Relaxed structures: Ag on Ga2AsSb(001)

The contact is strained to fit the semiconductor's face, in one or more orientations, and the learned potential PET-MAD chose the terminations. DFT then relaxed each cell, with the semiconductor's middle held.

A periodic cell with two interfaces (Ag56As20Ga40Sb16), relaxed in r2SCAN:
132
Lattice="8.3514 0 0 0 8.3514 0 -4.1689 -0.0172 42.092" pbc="T T T"
As 2.088 0 0
As 6.264 0 0
As 2.088 4.176 0
As 6.264 4.176 0
Ga 2.088 2.088 1.374
Ga 6.264 2.088 1.374
Ga 2.088 6.264 1.374
Ga 6.264 6.264 1.374
Sb 0 2.088 2.953
Sb 4.176 2.088 2.953
Sb 0 6.264 2.953
Sb 4.176 6.264 2.953
Ga 0 0 4.532
Ga 4.176 0 4.532
Ga 0 4.176 4.532
Ga 4.176 4.176 4.532
As 2.088 0 5.905
As 6.264 0 5.905
As 2.088 4.176 5.905
As 6.264 4.176 5.905
Ga 2.089 2.088 7.288
Ga 6.264 2.088 7.288
Ga 2.089 6.263 7.288
Ga 6.265 6.263 7.288
Sb 0.001 2.085 8.873
Sb 4.177 2.085 8.873
Sb 0.002 6.261 8.873
Sb 4.177 6.261 8.873
Ga 0.004 -0.003 10.464
Ga 4.18 -0.003 10.464
Ga 0.004 4.172 10.464
Ga 4.18 4.172 10.464
As 2.093 -0.004 11.843
As 6.268 -0.004 11.843
As 2.093 4.171 11.843
As 6.268 4.171 11.843
Ga 2.096 2.083 13.297
Ga 6.269 2.083 13.297
Ga 2.096 6.259 13.297
Ga 6.268 6.258 13.297
Ag 0.008 2.083 14.97
Ag 4.184 2.084 14.971
Ag 0.008 6.26 14.97
Ag 4.184 6.259 14.971
Ag 2.096 -0.004 15.086
Ag 6.272 -0.004 15.086
Ag 2.095 4.171 15.086
Ag 6.273 4.171 15.086
Ag 0.009 -0.004 17.068
Ag 4.185 -0.004 17.068
Ag 2.097 2.084 17.052
Ag 6.273 2.084 17.052
Ag 0.009 4.172 17.068
Ag 4.185 4.172 17.068
Ag 2.097 6.26 17.052
Ag 6.273 6.26 17.052
Ag 2.098 -0.004 19.055
Ag 6.274 -0.004 19.055
Ag 0.01 2.084 19.061
Ag 4.186 2.084 19.061
Ag 2.098 4.172 19.055
Ag 6.274 4.172 19.055
Ag 0.01 6.26 19.061
Ag 4.186 6.26 19.061
Ag -2.078 2.084 21.048
Ag 2.098 2.084 21.048
Ag -2.078 6.26 21.048
Ag 2.098 6.26 21.048
Ag 0.01 -0.004 21.058
Ag 4.186 -0.004 21.058
Ag 0.01 4.172 21.058
Ag 4.186 4.172 21.058
Ag 0.01 2.084 23.045
Ag 4.186 2.084 23.045
Ag 0.01 6.26 23.045
Ag 4.186 6.26 23.045
Ag -2.077 -0.003 23.05
Ag 2.098 -0.004 23.05
Ag -2.077 4.172 23.05
Ag 2.098 4.172 23.05
Ag 0.01 -0.004 25.05
Ag 4.186 -0.004 25.05
Ag -2.078 2.084 25.034
Ag 2.098 2.084 25.034
Ag 0.01 4.172 25.05
Ag 4.186 4.172 25.05
Ag -2.078 6.26 25.034
Ag 2.098 6.26 25.034
Ag -2.079 -0.004 27.014
Ag 2.097 -0.003 27.013
Ag -2.079 4.171 27.014
Ag 2.097 4.171 27.013
Ag 0.009 2.082 27.129
Ag 4.185 2.082 27.129
Ag 0.01 6.258 27.128
Ag 4.185 6.258 27.127
Ga 0.008 -0.01 28.8
Ga 4.183 -0.01 28.8
Ga 0.008 4.169 28.8
Ga 4.183 4.169 28.8
As -2.08 -0.013 30.252
As 2.096 -0.013 30.252
As -2.08 4.163 30.252
As 2.096 4.163 30.252
Ga -2.081 2.074 31.63
Ga 2.095 2.074 31.63
Ga -2.081 6.25 31.63
Ga 2.095 6.25 31.631
Sb 0.007 2.071 33.22
Sb 4.183 2.071 33.22
Sb 0.007 6.247 33.22
Sb 4.183 6.247 33.22
Ga 0.007 4.158 34.805
Ga 4.183 4.158 34.805
Ga 0.007 8.334 34.805
Ga 4.183 8.334 34.805
As -2.081 4.159 36.186
As 2.095 4.159 36.186
As -2.081 8.334 36.186
As 2.095 8.334 36.186
Ga -2.081 2.071 37.56
Ga 2.095 2.071 37.56
Ga -2.081 6.246 37.56
Ga 2.095 6.246 37.56
Sb 0.007 2.071 39.139
Sb 4.183 2.071 39.139
Sb 0.007 6.246 39.139
Sb 4.183 6.246 39.139
Ga 0.007 -0.017 40.718
Ga 4.183 -0.017 40.718
Ga 0.007 4.159 40.718
Ga 4.183 4.159 40.718

A periodic cell with two interfaces (Ag72As25Ga50Sb20), relaxed in r2SCAN:
167
Lattice="4.1757 4.1757 0 -12.5272 8.3514 0 -1.7942 1.7343 42.4373" pbc="T T T"
As -6.264 4.176 0
As -2.088 4.176 0
As 2.088 4.176 0
As -10.439 8.351 0
As -6.264 8.351 0
Ga -2.088 2.088 1.374
Ga -6.264 6.264 1.374
Ga -2.088 6.264 1.374
Ga -10.439 10.439 1.374
Ga -6.264 10.439 1.374
Sb 0 2.088 2.953
Sb -8.351 6.264 2.953
Sb -4.176 6.264 2.953
Sb 0 6.264 2.953
Sb -8.351 10.439 2.953
Ga -4.176 4.176 4.532
Ga 0 4.176 4.532
Ga -8.351 8.351 4.532
Ga -4.176 8.351 4.532
Ga -8.351 12.527 4.532
As -2.088 4.176 5.905
As 2.088 4.176 5.905
As -10.439 8.351 5.905
As -6.264 8.351 5.905
As -2.088 8.351 5.905
Ga -2.065 2.095 7.294
Ga -6.286 6.255 7.295
Ga -2.09 6.263 7.282
Ga -10.467 10.441 7.278
Ga -6.234 10.437 7.276
Sb -8.349 10.434 8.794
Sb 0.006 2.097 8.911
Sb -8.358 6.244 8.908
Sb -4.183 6.22 8.856
Sb 0.006 6.299 8.853
Ga 0.031 4.244 10.443
Ga -4.206 8.276 10.448
Ga -8.346 8.402 10.418
Ga -8.349 12.464 10.419
Ga -4.176 4.169 10.502
As 2.129 4.197 11.84
As -10.432 8.341 11.78
As -6.304 8.312 11.846
As -2.035 4.181 11.862
As -2.14 8.336 11.863
Ga -10.989 10.426 13.045
Ga -1.211 2.085 13.066
Ga -7.132 6.251 13.084
Ga -5.705 10.428 13.06
Ga -2.137 6.26 13.271
Ag 2.437 3.737 15.155
Ag -6.582 8.617 15.167
Ag -9.408 9.338 15.152
Ag -7.278 11.375 15.162
Ag 0.283 1.667 15.278
Ag -0.368 4.469 15.284
Ag -8.611 6.521 15.303
Ag -3.778 7.87 15.289
Ag -2.484 2.345 15.358
Ag -3.133 5.117 15.401
Ag -5.843 5.832 15.368
Ag -1.008 7.22 15.412
Ag -9.877 7.72 17.573
Ag -4.998 9.084 17.635
Ag -7.796 9.783 17.557
Ag -10.593 10.498 17.579
Ag -8.497 12.57 17.564
Ag -0.846 2.861 17.675
Ag 1.237 4.909 17.654
Ag -7.087 7.033 17.67
Ag -2.23 8.415 17.747
Ag -3.626 3.546 17.756
Ag -1.526 5.621 17.779
Ag -4.299 6.325 17.761
Ag -11.086 8.909 19.944
Ag -8.991 11.004 19.931
Ag -1.339 1.25 19.985
Ag 0.759 3.343 20.016
Ag -8.305 8.223 19.989
Ag -6.206 10.304 19.951
Ag -2.032 4.026 20.105
Ag -4.816 4.738 20.136
Ag -7.597 5.438 20.062
Ag 0.072 6.129 20.098
Ag -2.717 6.822 20.123
Ag -5.516 7.526 20.064
Ag -9.497 9.433 22.32
Ag -12.293 10.114 22.346
Ag -7.404 11.504 22.315
Ag -0.449 4.552 22.436
Ag -8.792 6.629 22.384
Ag -6.706 8.723 22.385
Ag -10.191 12.221 22.354
Ag -2.544 2.458 22.467
Ag -3.234 5.235 22.505
Ag -6.014 5.94 22.495
Ag -1.144 7.33 22.517
Ag -3.92 8.015 22.451
Ag -9.989 7.86 24.678
Ag -7.9 9.939 24.699
Ag -10.692 10.637 24.662
Ag -8.597 12.714 24.687
Ag -0.925 2.962 24.776
Ag 1.119 5.052 24.796
Ag -7.232 7.164 24.8
Ag -5.106 9.246 24.765
Ag -3.754 3.667 24.883
Ag -1.639 5.745 24.861
Ag -4.42 6.463 24.871
Ag -2.36 8.542 24.881
Ag -11.198 9.032 27.036
Ag -9.09 11.159 27.033
Ag -1.444 1.34 27.095
Ag -5.619 7.737 27.129
Ag -8.439 8.393 27.142
Ag -6.306 10.506 27.068
Ag 0.687 3.444 27.171
Ag -2.127 4.102 27.162
Ag -4.948 4.9 27.286
Ag -7.706 5.587 27.273
Ag -0.057 6.252 27.302
Ag -2.811 6.939 27.285
Ga -10.156 10.124 29.17
Ga -1.79 2.618 29.385
Ga -1.793 5.357 29.401
Ga -5.96 6.498 29.386
Ga -5.972 9.218 29.355
As -8.081 5.877 30.579
As 0.323 5.952 30.6
As -8.069 10.037 30.564
As -12.228 10.138 30.583
As -3.881 5.921 30.658
Ga -8.057 12.17 31.936
Ga -3.94 3.828 32.016
Ga 0.365 3.853 31.997
Ga -8.13 7.971 31.981
Ga -3.821 8.013 32.012
Sb -1.783 3.832 33.53
Sb -5.983 7.994 33.521
Sb -10.183 7.99 33.58
Sb -1.794 8.003 33.641
Sb -10.104 12.18 33.584
Ga -1.787 1.758 35.142
Ga -5.978 10.061 35.14
Ga -5.972 5.944 35.157
Ga -1.793 5.885 35.159
Ga -10.146 10.084 35.153
As -8.058 5.91 36.532
As -3.882 5.91 36.532
As 0.294 5.91 36.532
As -12.234 10.086 36.532
As -8.058 10.086 36.532
Ga -3.882 3.822 37.906
Ga 0.294 3.822 37.906
Ga -8.058 7.998 37.906
Ga -3.882 7.998 37.906
Ga -8.058 12.174 37.906
Sb -1.794 3.822 39.485
Sb -10.146 7.998 39.485
Sb -5.97 7.998 39.485
Sb -1.794 7.998 39.485
Sb -10.146 12.174 39.485
Ga -1.794 1.734 41.064
Ga -5.97 5.91 41.064
Ga -1.794 5.91 41.064
Ga -10.146 10.086 41.064
Ga -5.97 10.086 41.064

A periodic cell with two interfaces (Ag54As20Ga40Sb20), relaxed in r2SCAN:
134
Lattice="8.3514 0 0 0 8.3514 0 -2.0853 3.8706 42.7596" pbc="T T T"
As 2.088 0 0
As 6.264 0 0
As 2.088 4.176 0
As 6.264 4.176 0
Ga 2.088 2.088 1.374
Ga 6.264 2.088 1.374
Ga 2.088 6.264 1.374
Ga 6.264 6.264 1.374
Sb 0 2.088 2.953
Sb 4.176 2.088 2.953
Sb 0 6.264 2.953
Sb 4.176 6.264 2.953
Ga 0 4.176 4.532
Ga 4.176 4.176 4.532
Ga 0 8.351 4.532
Ga 4.176 8.351 4.532
As 2.088 4.176 5.905
As 6.264 4.176 5.905
As 2.088 8.351 5.905
As 6.264 8.351 5.905
Ga 2.087 2.085 7.285
Ga 6.263 2.085 7.285
Ga 2.087 6.266 7.282
Ga 6.263 6.266 7.282
Sb 0 2.067 8.867
Sb 4.175 2.067 8.867
Sb 0 6.273 8.864
Sb 4.175 6.273 8.864
Ga 0 4.172 10.412
Ga 4.176 4.172 10.412
Ga 0.001 8.343 10.474
Ga 4.177 8.343 10.474
As 2.087 4.174 11.805
As 6.263 4.174 11.805
As 2.089 8.335 11.867
As 6.264 8.335 11.867
Ga 2.087 2.125 13.278
Ga 6.263 2.125 13.278
Ga 2.087 6.206 13.308
Ga 6.263 6.206 13.308
Ag -0.002 4.411 14.474
Ag 4.174 4.411 14.474
Ag -0.001 1.635 14.743
Ag 4.175 1.635 14.743
Ag -0.001 7.169 14.672
Ag 4.175 7.17 14.672
Ag 2.087 5.792 16.048
Ag 6.262 5.792 16.048
Ag 2.087 3.025 16.056
Ag 6.263 3.025 16.056
Ag 2.087 8.579 16.102
Ag 6.263 8.579 16.102
Ag -0.001 4.412 17.507
Ag 4.175 4.412 17.507
Ag -0.001 1.625 17.62
Ag 4.175 1.624 17.62
Ag -0.001 7.202 17.588
Ag 4.175 7.202 17.588
Ag 2.087 3.032 18.989
Ag 6.263 3.032 18.989
Ag 2.087 5.806 18.979
Ag 6.262 5.806 18.979
Ag 2.087 8.591 19.04
Ag 6.262 8.591 19.04
Ag -0.001 4.424 20.458
Ag 4.175 4.424 20.458
Ag -0.001 7.207 20.483
Ag 4.175 7.207 20.483
Ag -0.001 9.991 20.482
Ag 4.175 9.991 20.482
Ag 2.087 3.045 21.914
Ag 6.263 3.045 21.914
Ag 2.087 5.819 21.936
Ag 6.263 5.819 21.936
Ag 2.087 8.606 21.925
Ag 6.263 8.606 21.925
Ag -0.001 4.438 23.403
Ag 4.175 4.438 23.403
Ag -0.001 7.236 23.385
Ag 4.175 7.237 23.385
Ag -0.001 10.01 23.353
Ag 4.175 10.01 23.353
Ag 2.088 3.076 24.835
Ag 6.263 3.076 24.836
Ag 2.087 5.843 24.822
Ag 6.263 5.843 24.822
Ag 2.087 8.621 24.832
Ag 6.263 8.621 24.832
Ag -0.001 10.034 26.208
Ag 4.175 10.032 26.209
Ag 0 7.258 26.309
Ag 4.175 7.256 26.307
Ag 0 4.463 26.357
Ag 4.176 4.461 26.358
Sb 2.088 5.968 27.85
Sb 6.264 5.968 27.85
Sb 2.087 10.167 27.956
Sb 6.263 10.168 27.956
Ga 2.089 8.039 29.536
Ga 6.265 8.04 29.535
Ga 2.09 3.915 29.552
Ga 6.266 3.916 29.552
As 0.002 3.902 30.939
As 4.178 3.902 30.939
As 0.001 8.045 30.927
As 4.177 8.045 30.926
Ga 0.001 5.973 32.324
Ga 4.177 5.973 32.324
Ga 0.001 10.145 32.295
Ga 4.177 10.145 32.295
Sb 2.089 5.966 33.902
Sb 6.265 5.966 33.902
Sb 2.089 10.139 33.884
Sb 6.265 10.139 33.884
Ga 2.09 3.871 35.474
Ga 6.266 3.871 35.474
Ga 2.09 8.055 35.475
Ga 6.266 8.055 35.475
As 0.003 3.871 36.854
As 4.178 3.871 36.854
As 0.003 8.046 36.854
As 4.178 8.046 36.854
Ga 0.003 5.958 38.228
Ga 4.178 5.958 38.228
Ga 0.003 10.134 38.228
Ga 4.178 10.134 38.228
Sb 2.09 5.958 39.807
Sb 6.266 5.958 39.807
Sb 2.09 10.134 39.807
Sb 6.266 10.134 39.807
Ga 2.09 3.871 41.386
Ga 6.266 3.871 41.386
Ga 2.09 8.046 41.386
Ga 6.266 8.046 41.386

A periodic cell with two interfaces (Ag54As20Ga40Sb24), relaxed in r2SCAN:
138
Lattice="4.1757 4.1757 0 -8.3514 8.3514 0 3.4776 -3.494 45.3799" pbc="T T T"
As -2.088 4.176 0
As 2.088 4.176 0
As -6.264 8.351 0
As -2.088 8.351 0
Ga -2.088 2.088 1.374
Ga 2.088 2.088 1.374
Ga -6.264 6.264 1.374
Ga -2.088 6.264 1.374
Sb 0 2.088 2.953
Sb -4.176 6.264 2.953
Sb 0 6.264 2.953
Sb -4.176 10.439 2.953
Ga 0 0 4.532
Ga -4.176 4.176 4.532
Ga 0 4.176 4.532
Ga -4.176 8.351 4.532
As -2.088 4.176 5.905
As 2.088 4.176 5.905
As -6.264 8.351 5.905
As -2.088 8.351 5.905
Ga 2.089 2.087 7.292
Ga -6.237 6.269 7.284
Ga -2.088 6.263 7.279
Ga 2.062 6.257 7.284
Sb -0.025 2.092 8.849
Sb -4.152 6.228 8.882
Sb -0.025 6.287 8.882
Sb -4.147 10.422 8.851
Ga 0.004 -0.006 10.41
Ga -0.111 4.178 10.427
Ga -4.059 8.333 10.429
Ga 0 8.344 10.526
As 2.005 4.171 11.706
As -6.174 8.341 11.71
As -2.118 4.176 11.938
As -2.054 8.327 11.944
Ga 2.093 2.081 13.02
Ga 2.085 6.18 13.181
Ga -6.256 6.325 13.187
Ga -2.082 6.242 13.455
Sb 0.07 1.462 14.617
Sb 4.111 2.703 14.627
Sb 0.136 5.931 15.01
Sb -4.296 6.574 15.008
Ag 0 8.341 16.541
Ag 0.578 3.55 16.623
Ag -4.732 8.944 16.626
Ag -2.082 6.265 16.803
Ag 2.687 5.613 16.881
Ag -6.833 6.875 16.876
Ag 1.071 1.066 18.113
Ag 3.132 3.068 18.093
Ag 0.304 5.969 18.23
Ag -4.464 6.537 18.237
Ag -1.791 3.855 18.276
Ag -2.376 8.647 18.298
Ag 3.47 0.671 19.638
Ag 0.721 3.477 19.615
Ag 1.395 -1.38 19.693
Ag 2.796 5.526 19.685
Ag -4.166 4.161 19.775
Ag -2.077 6.244 19.774
Ag 3.132 3.108 21.15
Ag 1.037 1.053 21.16
Ag -1.701 3.784 21.211
Ag 0.372 5.88 21.195
Ag -4.524 6.609 21.203
Ag -2.451 8.701 21.226
Ag 1.384 -1.384 22.668
Ag 3.461 0.697 22.669
Ag 0.71 3.472 22.692
Ag -4.148 4.147 22.716
Ag 2.779 5.54 22.692
Ag -2.067 6.223 22.715
Ag 1.021 1.06 24.174
Ag 3.117 3.133 24.189
Ag -1.711 3.798 24.223
Ag 0.344 5.893 24.233
Ag -4.508 6.59 24.182
Ag -2.416 8.662 24.159
Ag 3.476 0.685 25.612
Ag 5.569 2.772 25.611
Ag -4.148 4.157 25.689
Ag 2.759 5.558 25.697
Ag -2.098 6.233 25.745
Ag 0.71 3.483 25.767
Ag 1.084 0.972 27.108
Ag -4.583 6.65 27.15
Ag -2.474 8.737 27.088
Ag 3.199 3.068 27.154
Ag -1.703 3.833 27.268
Ag 0.299 5.894 27.287
Ag -4.246 4.279 28.506
Ag 2.841 5.451 28.503
Ag 3.493 0.682 28.581
Ag 5.568 2.764 28.842
Ag 0.776 3.342 28.76
Ag -2.177 6.38 28.758
Sb 3.156 2.905 30.372
Sb -4.552 6.822 30.374
Sb -1.32 2.84 30.763
Sb -0.078 6.88 30.76
Ga 3.463 0.684 31.925
Ga -4.806 4.864 32.198
Ga 3.4 4.855 32.199
Ga -0.7 4.861 32.364
As 1.396 0.653 33.442
As 5.545 0.717 33.438
As 1.39 4.775 33.676
As -2.791 4.948 33.673
Ga 5.562 2.772 34.854
Ga 1.397 2.659 34.954
Ga 1.387 6.95 34.972
Ga -2.801 7.064 34.952
Sb 3.445 -1.381 36.498
Sb -0.69 2.745 36.531
Sb 3.505 2.746 36.499
Sb -0.712 6.974 36.53
Ga 3.477 0.683 38.101
Ga 3.471 4.832 38.097
Ga -4.869 4.885 38.097
Ga -0.698 4.859 38.088
As 1.39 0.682 39.474
As 5.566 0.682 39.474
As -2.786 4.857 39.474
As 1.39 4.857 39.474
Ga 1.39 2.77 40.848
Ga 5.566 2.77 40.848
Ga -2.786 6.945 40.848
Ga 1.39 6.945 40.848
Sb 3.478 -1.406 42.427
Sb -0.698 2.77 42.427
Sb 3.478 2.77 42.427
Sb -0.698 6.945 42.427
Ga -0.698 0.682 44.006
Ga 3.478 0.682 44.006
Ga -4.874 4.857 44.006
Ga -0.698 4.857 44.006
